Relaxed structures: HfB2 on ZnS(110)

The contact is strained to fit the semiconductor's face, in one or more orientations, and the learned potential PET-MAD chose the terminations. DFT then relaxed each cell, with the semiconductor's middle held.

A periodic cell with two interfaces (B96Hf60S69Zn61), relaxed in r2SCAN:
286
Lattice="-7.6198 5.388 0 -3.8099 -10.776 0 3.5505 0.233 41.379" pbc="T T T"
Zn -5.715 -8.082 0
S -7.62 -6.735 0
S -3.81 -6.735 0
Zn -9.525 -2.694 0
Zn -5.715 -2.694 0
Zn -1.905 -2.694 0
S -7.62 -1.347 0
S -3.81 -1.347 0
Zn -5.715 2.694 0
S -7.62 4.041 0
Zn -7.62 -5.388 1.905
Zn -3.81 -5.388 1.905
S -9.525 -4.041 1.905
S -5.715 -4.041 1.905
S -1.905 -4.041 1.905
Zn -7.62 0 1.905
Zn -3.81 0 1.905
Zn 0 0 1.905
S -5.715 1.347 1.905
S -1.905 1.347 1.905
Zn -5.715 -8.082 3.81
S -7.62 -6.735 3.81
S -3.81 -6.735 3.81
Zn -9.525 -2.694 3.81
Zn -5.715 -2.694 3.81
Zn -1.905 -2.694 3.81
S -7.62 -1.347 3.81
S -3.81 -1.347 3.81
Zn -5.715 2.694 3.81
S -7.62 4.041 3.81
Zn -7.621 0.027 5.645
Zn -3.805 -5.398 5.721
S -9.535 -4.089 5.658
S -5.706 -4.071 5.697
S -1.915 -4.03 5.715
Zn -0.049 0.033 5.687
S -5.705 1.343 5.71
S -1.931 1.392 5.74
Zn -7.614 -5.434 5.77
Zn -3.797 -0.02 5.756
S -7.622 -1.565 7.398
Zn -9.668 -2.707 7.492
Zn -5.608 -2.728 7.595
Zn -1.92 -2.632 7.601
S -0.012 -1.339 7.564
Zn -5.738 2.738 7.581
Zn -5.705 -8.099 7.728
S -3.827 -6.673 7.681
S -7.643 -6.715 7.756
S -3.82 -1.284 7.755
Zn -7.61 0.116 8.783
S -5.648 -4.164 9.441
S -9.718 -3.966 9.4
S -1.694 -4 9.445
Zn -0.086 -0.084 9.486
S -5.907 1.395 9.468
Zn -3.583 -5.315 9.603
Zn -7.758 -5.21 9.581
Zn -3.849 0.337 9.57
S -1.839 1.348 9.575
Zn -7.595 1.51 11.364
Zn -2.919 -8.66 11.476
Zn -5.564 -3.638 11.62
S 0.216 -1.046 11.838
S -2.963 -5.679 11.93
S -7.705 -1.927 11.907
S -5.77 -7.18 12.004
S -8.21 -5.251 11.975
S -2.813 -2.354 11.988
S -4.162 0.727 12.028
Hf -1.081 -5.755 13.707
Hf -0.822 -2.606 13.727
Hf -5.577 4.122 13.713
Hf -3.956 -7.143 13.755
Hf -6.479 -5.366 13.791
Hf -3.652 -3.978 13.758
Hf -8.974 -3.512 13.755
Hf -3.336 -0.814 13.828
Hf -0.46 0.499 13.766
Hf -5.879 0.974 13.812
Hf -3.019 2.276 13.79
Hf -6.201 -2.199 13.863
B -2.477 -10.414 15.436
B -2.149 -7.263 15.43
B -7.558 -6.826 15.445
B -4.685 -5.481 15.448
B -1.849 -4.126 15.435
B -6.626 2.617 15.446
B -3.213 -8.773 15.457
B -5.018 -8.615 15.455
B -5.753 -6.982 15.483
B -2.893 -5.628 15.454
B -8.296 -5.181 15.456
B -5.429 -3.837 15.496
B -7.227 -3.683 15.466
B -2.587 -2.489 15.481
B -4.373 -2.332 15.481
B -7.98 -2.022 15.476
B 0.262 -1.138 15.451
B -1.528 -0.981 15.467
B -5.133 -0.677 15.493
B -6.933 -0.52 15.47
B -2.272 0.663 15.484
B -4.081 0.82 15.489
B -7.683 1.12 15.462
B -4.824 2.458 15.467
Hf -3.954 -7.123 17.198
Hf -1.106 -5.771 17.2
Hf -6.502 -5.333 17.201
Hf -3.638 -3.981 17.206
Hf -9.037 -3.528 17.191
Hf -0.791 -2.63 17.2
Hf -6.184 -2.182 17.208
Hf -3.326 -0.832 17.209
Hf -0.464 0.514 17.197
Hf -5.875 0.97 17.206
Hf -3.011 2.309 17.203
Hf -5.551 4.109 17.195
B -2.479 -10.411 18.936
B -3.22 -8.769 18.939
B -5.018 -8.615 18.937
B -2.16 -7.27 18.938
B -5.761 -6.974 18.942
B -7.561 -6.819 18.94
B -2.903 -5.628 18.942
B -4.701 -5.475 18.939
B -8.302 -5.177 18.938
B -0.048 -4.277 18.944
B -1.843 -4.124 18.941
B -5.443 -3.831 18.945
B -7.241 -3.677 18.941
B -2.586 -2.482 18.944
B -4.385 -2.33 18.944
B -7.984 -2.033 18.941
B 0.27 -1.135 18.937
B -1.526 -0.98 18.942
B -5.127 -0.685 18.946
B -6.925 -0.532 18.944
B -2.267 0.662 18.944
B -4.068 0.816 18.941
B -4.811 2.459 18.943
B -6.607 2.612 18.939
Hf -1.422 -8.917 20.681
Hf -3.961 -7.121 20.682
Hf -1.105 -5.774 20.681
Hf -6.504 -5.327 20.684
Hf -3.643 -3.978 20.682
Hf -0.787 -2.629 20.681
Hf -6.184 -2.182 20.683
Hf -3.327 -0.832 20.684
Hf -0.467 0.514 20.686
Hf -5.868 0.963 20.684
Hf -3.01 2.31 20.684
Hf -5.549 4.105 20.685
B -3.224 -8.771 22.427
B -2.162 -7.268 22.424
B -5.762 -6.972 22.426
B -2.905 -5.625 22.423
B -4.703 -5.472 22.424
B -8.302 -5.178 22.429
B -0.045 -4.276 22.427
B -1.844 -4.124 22.425
B -5.445 -3.831 22.426
B -7.242 -3.678 22.424
B -2.586 -2.482 22.429
B -4.383 -2.328 22.425
B -7.985 -2.034 22.426
B 0.272 -1.135 22.428
B -1.526 -0.981 22.427
B -5.126 -0.685 22.426
B -6.923 -0.531 22.424
B 1.328 0.362 22.424
B -2.27 0.662 22.427
B -4.066 0.816 22.429
B -1.211 2.161 22.424
B -4.809 2.458 22.426
B -6.607 2.611 22.426
B -3.75 3.957 22.425
Hf -1.425 -8.921 24.162
Hf -3.964 -7.118 24.166
Hf -1.108 -5.774 24.159
Hf -6.503 -5.326 24.168
Hf -3.644 -3.978 24.166
Hf -0.787 -2.628 24.175
Hf -6.182 -2.181 24.162
Hf -3.322 -0.832 24.166
Hf -0.472 0.512 24.17
Hf -5.863 0.967 24.167
Hf -3.008 2.312 24.173
Hf -5.551 4.108 24.173
B -3.221 -8.773 25.907
B -2.17 -7.284 25.885
B -5.758 -6.966 25.932
B -2.91 -5.632 25.909
B -4.702 -5.475 25.902
B -8.309 -5.186 25.923
B -0.042 -4.27 25.894
B -1.843 -4.12 25.904
B -5.443 -3.839 25.909
B -7.25 -3.688 25.888
B 1.015 -2.773 25.918
B -2.577 -2.485 25.906
B -4.378 -2.329 25.881
B -7.998 -2.042 25.891
B 0.262 -1.135 25.911
B -1.525 -0.98 25.926
B -5.115 -0.68 25.895
B -6.924 -0.525 25.891
B 1.324 0.361 25.902
B -2.267 0.67 25.921
B -4.049 0.823 25.903
B -1.212 2.173 25.897
B -4.802 2.471 25.917
B -3.751 3.963 25.908
Hf -6.171 -2.202 27.527
Hf -1.405 -8.883 27.607
Hf -3.93 -7.137 27.618
Hf -1.108 -5.768 27.553
Hf -6.512 -5.33 27.622
Hf -3.659 -3.965 27.597
Hf -0.769 -2.658 27.617
Hf -3.361 -0.855 27.617
Hf -0.462 0.531 27.571
Hf -5.844 0.962 27.584
Hf -3.022 2.334 27.606
Hf -5.574 4.127 27.635
S -1.943 -7.262 29.38
S -4.618 -5.511 29.433
S 0.102 -4.617 29.39
S -4.645 -2.229 29.446
S -3.983 0.786 29.369
S 0.095 -0.942 29.51
S -3.884 4.092 29.472
Zn -6.935 -3.593 29.846
Zn -2.283 -2.889 29.846
Zn -1.342 2.278 29.858
S -2.104 -9.363 31.806
Zn -4.179 -5.078 31.785
Zn -4.063 0.644 31.849
Zn -0.128 -4.785 31.898
S -2.241 -3.778 31.929
Zn -0.064 0.008 31.856
S -1.904 1.512 31.947
S -5.913 1.918 31.937
S -6.156 -3.888 32
Zn -7.973 -5.258 32.261
Zn -2.128 -7.919 33.609
S -0.292 -6.424 33.612
S -4.089 -1.013 33.612
S -4.003 -6.486 33.663
Zn -6.006 -2.336 33.746
Zn -2.234 -2.396 33.805
S -0.26 -1.18 33.825
Zn -2.012 2.888 33.819
Zn 1.644 -2.521 33.954
S -3.993 4.109 33.973
S -2.136 -9.162 35.633
Zn -4.07 -5.167 35.626
Zn -0.304 -5.193 35.62
S -5.947 -3.755 35.633
Zn -4.056 0.202 35.628
Zn -7.843 -5.107 35.708
S -2.185 -3.803 35.665
Zn -0.214 0.242 35.667
S -2.136 1.543 35.701
S -5.99 1.487 35.77
Zn -2.164 -7.849 37.569
S -4.069 -6.502 37.569
S -0.259 -6.502 37.569
Zn -5.974 -2.461 37.569
Zn -2.164 -2.461 37.569
Zn 1.646 -2.461 37.569
S -4.069 -1.114 37.569
S -0.259 -1.114 37.569
Zn -2.164 2.927 37.569
S -4.069 4.274 37.569
S -2.164 -9.196 39.474
Zn -7.879 -5.155 39.474
Zn -4.069 -5.155 39.474
Zn -0.259 -5.155 39.474
S -5.974 -3.808 39.474
S -2.164 -3.808 39.474
S 1.646 -3.808 39.474
Zn -4.069 0.233 39.474
Zn -0.259 0.233 39.474
S -2.164 1.58 39.474

A periodic cell with two interfaces (B96Hf60S66Zn58), relaxed in r2SCAN:
280
Lattice="0 5.388 0 -19.0495 0 0 -2.7909 0.5193 40.3905" pbc="T T T"
Zn -17.145 2.694 0
Zn -13.335 2.694 0
Zn -9.525 2.694 0
Zn -5.715 2.694 0
Zn -1.905 2.694 0
S -15.24 4.041 0
S -11.43 4.041 0
S -7.62 4.041 0
S -3.81 4.041 0
S 0 4.041 0
S -17.145 1.347 1.905
S -13.335 1.347 1.905
S -9.525 1.347 1.905
S -5.715 1.347 1.905
S -1.905 1.347 1.905
Zn -19.049 5.388 1.905
Zn -15.24 5.388 1.905
Zn -11.43 5.388 1.905
Zn -7.62 5.388 1.905
Zn -3.81 5.388 1.905
Zn -17.145 2.694 3.81
Zn -13.335 2.694 3.81
Zn -9.525 2.694 3.81
Zn -5.715 2.694 3.81
Zn -1.905 2.694 3.81
S -19.049 4.041 3.81
S -15.24 4.041 3.81
S -11.43 4.041 3.81
S -7.62 4.041 3.81
S -3.81 4.041 3.81
S -9.516 1.305 5.631
S -13.337 1.343 5.693
S -5.69 1.312 5.698
S -17.166 1.363 5.714
S -1.901 1.355 5.739
Zn -19.077 5.378 5.734
Zn -15.255 5.421 5.692
Zn -11.421 5.377 5.72
Zn -7.602 5.361 5.733
Zn -3.78 5.355 5.746
Zn -9.544 2.638 7.519
Zn -17.164 2.806 7.538
Zn -13.348 2.767 7.512
Zn -5.678 2.672 7.585
S -7.607 3.936 7.594
S -11.439 4.027 7.624
S -15.244 4.107 7.637
Zn -1.881 2.596 7.733
S -3.765 3.983 7.659
S -19.078 4.082 7.694
S -9.527 1.235 9.28
S -5.691 1.15 9.369
S -17.133 1.464 9.425
S -13.338 1.454 9.421
Zn -15.239 0.136 9.468
Zn -19.09 0.158 9.524
Zn -7.679 5.308 9.459
Zn -3.65 5.365 9.518
Zn -11.432 5.467 9.474
S -1.906 1.429 9.712
Zn -5.604 1.662 11.53
Zn -16.973 2.331 11.519
Zn -13.466 2.335 11.516
S -3.741 4.34 11.825
S -11.718 4.749 11.834
S -18.689 4.75 11.833
S -15.194 4.887 11.812
S -7.206 4.191 11.851
S -8.942 1.496 12.059
Hf -16.794 0.498 13.656
Hf -13.579 0.498 13.664
Hf -10.43 0.546 13.728
Hf -19.929 0.554 13.695
Hf -7.242 0.565 13.729
Hf -15.191 3.187 13.716
Hf -8.782 3.249 13.74
Hf -2.491 3.207 13.683
Hf -5.615 3.274 13.7
Hf -4.054 0.58 13.751
Hf -18.374 3.185 13.773
Hf -12.016 3.207 13.773
B -18.358 1.402 15.401
B -15.185 1.39 15.374
B -12.015 1.406 15.407
B -2.473 1.44 15.41
B -8.823 1.463 15.437
B -5.646 1.474 15.418
B -19.95 2.32 15.41
B -16.768 2.287 15.398
B -13.601 2.291 15.4
B -10.404 2.334 15.408
B -7.23 2.368 15.401
B -4.055 2.358 15.408
B -19.948 4.122 15.395
B -16.773 4.096 15.379
B -13.601 4.097 15.389
B -10.415 4.13 15.415
B -4.046 4.147 15.406
B -7.226 4.166 15.414
B -18.364 5.005 15.402
B -15.185 4.992 15.382
B -12.012 5.004 15.409
B -2.471 5.027 15.391
B -8.82 5.058 15.405
B -5.64 5.06 15.389
Hf -19.939 0.525 17.143
Hf -16.762 0.51 17.126
Hf -13.599 0.513 17.128
Hf -10.417 0.536 17.144
Hf -4.059 0.548 17.141
Hf -7.236 0.556 17.145
Hf -18.356 3.214 17.136
Hf -15.184 3.204 17.127
Hf -12.007 3.22 17.139
Hf -8.823 3.247 17.145
Hf -5.646 3.249 17.141
Hf -2.476 3.233 17.147
B -18.349 1.419 18.87
B -15.177 1.419 18.869
B -12.006 1.427 18.878
B -8.829 1.443 18.881
B -5.653 1.443 18.882
B -2.477 1.431 18.877
B -19.938 2.324 18.875
B -16.762 2.316 18.872
B -13.591 2.321 18.875
B -10.416 2.336 18.881
B -7.239 2.344 18.879
B -4.066 2.337 18.877
B -19.937 4.119 18.874
B -16.762 4.111 18.872
B -13.591 4.115 18.876
B -10.419 4.129 18.884
B -7.24 4.139 18.882
B -4.064 4.132 18.877
B -18.35 5.012 18.87
B -15.176 5.01 18.87
B -12.004 5.02 18.875
B -8.829 5.035 18.881
B -5.654 5.037 18.881
B -2.478 5.024 18.876
Hf -19.936 0.525 20.61
Hf -16.762 0.522 20.611
Hf -13.589 0.529 20.62
Hf -10.416 0.541 20.627
Hf -7.244 0.543 20.623
Hf -4.064 0.534 20.616
Hf -18.35 3.216 20.61
Hf -15.173 3.22 20.615
Hf -12.001 3.23 20.623
Hf -8.83 3.237 20.626
Hf -5.656 3.236 20.618
Hf -2.479 3.225 20.612
B -18.35 1.418 22.346
B -2.478 1.422 22.346
B -19.938 2.318 22.339
B -16.761 2.321 22.345
B -4.067 2.328 22.347
B -19.938 4.112 22.34
B -16.761 4.115 22.345
B -4.066 4.123 22.346
B -18.349 5.011 22.34
B -15.173 5.019 22.348
B -2.479 5.016 22.343
B -15.174 1.426 22.351
B -12.001 1.439 22.361
B -8.83 1.443 22.361
B -5.655 1.435 22.352
B -13.586 2.332 22.361
B -10.416 2.341 22.372
B -7.244 2.34 22.363
B -13.587 4.127 22.358
B -10.415 4.137 22.367
B -7.243 4.135 22.359
B -12.001 5.031 22.36
B -8.83 5.036 22.362
B -5.657 5.028 22.352
Hf -19.938 0.513 24.067
Hf -16.765 0.521 24.073
Hf -13.59 0.541 24.093
Hf -7.24 0.546 24.094
Hf -4.063 0.525 24.074
Hf -10.415 0.553 24.111
Hf -18.35 3.208 24.07
Hf -15.174 3.225 24.078
Hf -11.998 3.242 24.101
Hf -8.832 3.245 24.101
Hf -5.655 3.231 24.08
Hf -2.478 3.211 24.07
B -18.357 1.392 25.809
B -15.186 1.429 25.812
B -5.643 1.432 25.814
B -2.472 1.394 25.81
B -12.005 1.468 25.85
B -8.825 1.47 25.85
B -19.939 2.285 25.794
B -16.766 2.312 25.802
B -4.062 2.315 25.803
B -13.592 2.355 25.846
B -7.238 2.358 25.847
B -19.939 4.102 25.819
B -16.77 4.112 25.822
B -13.596 4.134 25.84
B -7.233 4.137 25.84
B -4.058 4.116 25.823
B -18.351 4.998 25.808
B -15.181 5.016 25.829
B -5.649 5.02 25.829
B -2.477 5 25.808
B -10.416 2.376 25.887
B -10.415 4.144 25.866
B -12.006 5.034 25.867
B -8.825 5.036 25.867
Hf -16.791 0.559 27.517
Hf -13.617 0.563 27.482
Hf -10.415 0.561 27.498
Hf -7.214 0.566 27.483
Hf -4.038 0.561 27.518
Hf -18.363 3.172 27.458
Hf -15.202 3.171 27.539
Hf -5.627 3.175 27.538
Hf -2.466 3.175 27.459
Hf -19.938 0.503 27.562
Hf -12.042 3.236 27.677
Hf -8.788 3.239 27.675
S -10.415 4.31 29.332
S -13.967 4.352 29.321
S -6.86 4.354 29.321
S -18.169 4.796 29.263
S -2.656 4.799 29.262
S -16.101 1.943 30.692
S -12.285 1.861 30.687
S -8.542 1.861 30.686
S -4.727 1.942 30.693
S -19.939 2.039 30.8
Zn -14.218 0.66 31.046
Zn -6.609 0.66 31.048
Zn -10.414 0.581 31.065
Zn -18.05 0.799 31.189
Zn -2.778 0.798 31.19
Zn -12.313 3.179 32.646
Zn -8.513 3.179 32.646
Zn -16.104 3.231 32.667
Zn -4.721 3.23 32.668
Zn -19.937 3.301 32.741
S -10.413 4.521 32.839
S -18.003 4.594 32.844
S -14.201 4.561 32.81
S -6.624 4.56 32.811
S -2.822 4.593 32.845
S -16.113 1.9 34.637
S -12.315 1.882 34.637
S -8.508 1.882 34.637
S -4.71 1.9 34.638
Zn -14.216 0.535 34.697
Zn -10.412 0.534 34.698
Zn -6.607 0.535 34.697
Zn -18.019 0.565 34.724
Zn -2.803 0.565 34.724
S -19.936 1.9 34.656
Zn -19.935 3.213 36.581
Zn -16.126 3.213 36.581
Zn -12.316 3.213 36.581
Zn -8.506 3.213 36.581
Zn -4.696 3.213 36.581
S -18.031 4.56 36.581
S -14.221 4.56 36.581
S -10.411 4.56 36.581
S -6.601 4.56 36.581
S -2.791 4.56 36.581
Zn -18.031 0.519 38.486
Zn -14.221 0.519 38.486
Zn -10.411 0.519 38.486
Zn -6.601 0.519 38.486
Zn -2.791 0.519 38.486
S -19.935 1.866 38.486
S -16.126 1.866 38.486
S -12.316 1.866 38.486
S -8.506 1.866 38.486
S -4.696 1.866 38.486

A periodic cell with two interfaces (B80Hf50S56Zn49), relaxed in r2SCAN:
235
Lattice="0 5.388 0 -15.2396 0 0 -4.6931 -0.272 41.4917" pbc="T T T"
Zn -13.335 2.694 0
Zn -9.525 2.694 0
Zn -5.715 2.694 0
Zn -1.905 2.694 0
S -11.43 4.041 0
S -7.62 4.041 0
S -3.81 4.041 0
S 0 4.041 0
Zn -15.24 0 1.905
Zn -11.43 0 1.905
Zn -7.62 0 1.905
Zn -3.81 0 1.905
S -13.335 1.347 1.905
S -9.525 1.347 1.905
S -5.715 1.347 1.905
S -1.905 1.347 1.905
Zn -13.335 2.694 3.81
Zn -9.525 2.694 3.81
Zn -5.715 2.694 3.81
Zn -1.905 2.694 3.81
S -15.24 4.041 3.81
S -11.43 4.041 3.81
S -7.62 4.041 3.81
S -3.81 4.041 3.81
Zn -15.251 0.021 5.702
Zn -11.404 -0.007 5.703
Zn -7.619 0.004 5.716
S -13.321 1.323 5.668
S -9.522 1.339 5.693
S -5.708 1.349 5.709
S -1.928 1.339 5.699
Zn -3.826 -0.037 5.771
Zn -13.278 2.746 7.482
Zn -9.542 2.607 7.635
Zn -5.742 2.742 7.593
Zn -1.913 2.723 7.571
S -15.21 3.998 7.573
S -11.388 4.047 7.611
S -7.682 4.012 7.6
S -3.816 4.056 7.763
S -5.899 1.242 9.333
S -1.75 1.241 9.334
S -13.263 1.314 9.293
Zn -7.896 0 9.432
Zn -11.294 0.044 9.465
Zn -15.087 5.293 9.466
S -9.574 1.516 9.633
Zn -3.836 0.118 9.721
Zn -12.992 1.905 11.427
Zn -16.461 2.02 11.4
Zn -6.562 2.011 11.37
S -14.542 4.531 11.747
S -5.408 4.422 11.845
S -2.317 4.425 11.837
S -8.406 4.487 11.767
S -11.453 4.597 11.754
S -3.853 1.707 11.894
Hf -9.967 3.57 13.541
Hf -14.552 0.874 13.642
Hf -8.408 0.853 13.602
Hf -6.927 3.534 13.642
Hf -3.866 3.53 13.639
Hf -16.042 3.555 13.642
Hf -13.006 3.563 13.593
Hf -5.388 0.827 13.675
Hf -2.342 0.827 13.688
Hf -11.507 0.866 13.65
B -13.004 -0.034 15.332
B -9.962 -0.045 15.316
B -6.929 -0.049 15.347
B -9.963 1.755 15.326
B -8.45 2.65 15.32
B -5.394 2.641 15.348
B -14.526 2.659 15.341
B -11.482 2.661 15.318
B -11.482 4.449 15.333
B -8.452 4.443 15.336
B -3.867 -0.058 15.359
B -16.048 -0.047 15.356
B -3.867 1.747 15.381
B -16.05 1.754 15.374
B -13.009 1.768 15.35
B -6.925 1.75 15.363
B -2.339 2.642 15.354
B -5.397 4.438 15.371
B -2.338 4.437 15.378
B -14.522 4.453 15.353
Hf -14.525 0.858 17.102
Hf -11.482 0.859 17.087
Hf -8.446 0.855 17.092
Hf -5.396 0.852 17.103
Hf -2.34 0.852 17.106
Hf -16.051 3.55 17.107
Hf -6.924 3.544 17.098
Hf -3.868 3.545 17.111
Hf -13.002 3.553 17.096
Hf -9.965 3.553 17.095
B -9.963 -0.041 18.849
B -11.484 2.653 18.847
B -8.441 2.652 18.848
B -16.055 -0.044 18.855
B -13.004 -0.04 18.852
B -6.918 -0.043 18.853
B -3.868 -0.045 18.855
B -16.054 1.753 18.858
B -13.005 1.756 18.854
B -9.963 1.756 18.852
B -6.919 1.752 18.856
B -3.869 1.751 18.858
B -5.394 2.648 18.853
B -2.341 2.649 18.855
B -14.528 2.65 18.85
B -14.529 4.448 18.854
B -8.441 4.449 18.852
B -5.395 4.445 18.858
B -2.341 4.446 18.859
B -11.483 4.451 18.852
Hf -14.528 0.853 20.61
Hf -11.482 0.859 20.61
Hf -8.439 0.857 20.613
Hf -5.396 0.854 20.613
Hf -2.342 0.852 20.61
Hf -16.057 3.548 20.609
Hf -3.87 3.545 20.612
Hf -13.003 3.55 20.61
Hf -9.96 3.554 20.613
Hf -6.92 3.551 20.614
B -16.056 -0.05 22.362
B -13.004 -0.04 22.368
B -9.959 -0.035 22.375
B -6.918 -0.039 22.372
B -3.871 -0.048 22.363
B -16.057 1.747 22.363
B -3.871 1.749 22.365
B -13.004 1.756 22.369
B -9.959 1.761 22.374
B -6.918 1.757 22.373
B -17.584 2.643 22.362
B -14.529 2.649 22.362
B -11.48 2.658 22.373
B -8.438 2.657 22.379
B -5.396 2.65 22.371
B -17.584 4.44 22.363
B -14.53 4.446 22.363
B -5.395 4.448 22.373
B -11.48 4.453 22.372
B -8.438 4.454 22.38
Hf -17.584 0.84 24.11
Hf -14.531 0.848 24.111
Hf -11.479 0.867 24.132
Hf -8.439 0.869 24.142
Hf -5.395 0.853 24.126
Hf -16.059 3.535 24.11
Hf -3.874 3.54 24.115
Hf -13.004 3.554 24.123
Hf -9.952 3.564 24.141
Hf -6.919 3.559 24.137
B -16.063 -0.077 25.855
B -3.864 -0.061 25.865
B -13.007 -0.028 25.869
B -9.955 -0.024 25.919
B -6.915 -0.03 25.904
B -16.064 1.72 25.856
B -3.861 1.736 25.869
B -13.007 1.769 25.853
B -9.958 1.778 25.904
B -6.919 1.775 25.897
B -17.584 2.611 25.85
B -14.535 2.641 25.861
B -11.48 2.672 25.897
B -8.434 2.673 25.928
B -5.394 2.659 25.88
B -17.584 4.413 25.86
B -14.538 4.438 25.86
B -11.477 4.469 25.887
B -8.432 4.463 25.92
B -5.393 4.45 25.882
Hf -5.381 0.862 27.548
Hf -17.545 0.818 27.59
Hf -14.542 0.849 27.562
Hf -11.521 0.873 27.587
Hf -8.437 0.873 27.631
Hf -16.097 3.512 27.56
Hf -3.858 3.514 27.583
Hf -13.002 3.563 27.563
Hf -9.955 3.581 27.672
Hf -6.88 3.564 27.667
S -13.183 1.867 29.326
S -17.673 2.558 29.341
S -15.842 5.171 29.387
S -11.605 4.508 29.472
S -4.972 4.736 29.486
S -8.352 4.518 29.562
Zn -10.199 1.826 29.883
Zn -6.721 1.767 29.859
Zn -4.664 -0.19 32.014
Zn -12.336 -0.149 32.021
S -18.056 1.052 32.017
S -10.366 1.11 32.035
S -6.613 1.117 32.034
Zn -8.485 5.147 31.959
S -14.214 1.076 32.062
Zn -16.127 -0.085 32.166
S -12.298 3.768 33.836
S -8.497 3.793 33.837
S -4.699 3.754 33.838
Zn -18.033 2.362 33.864
Zn -14.207 2.386 33.9
Zn -10.401 2.472 33.928
Zn -6.597 2.468 33.935
S -16.128 3.712 33.868
S -18.026 1.062 35.809
S -14.218 1.058 35.82
S -10.408 1.074 35.781
S -6.593 1.069 35.783
Zn -16.125 5.089 35.75
Zn -12.326 5.107 35.76
Zn -8.502 5.129 35.778
Zn -4.671 5.104 35.757
Zn -18.028 2.422 37.682
Zn -14.218 2.422 37.682
Zn -10.408 2.422 37.682
Zn -6.598 2.422 37.682
S -16.123 3.769 37.682
S -12.313 3.769 37.682
S -8.503 3.769 37.682
S -4.693 3.769 37.682
S -18.028 1.075 39.587
S -14.218 1.075 39.587
S -10.408 1.075 39.587
S -6.598 1.075 39.587
Zn -16.123 5.116 39.587
Zn -12.313 5.116 39.587
Zn -8.503 5.116 39.587
Zn -4.693 5.116 39.587
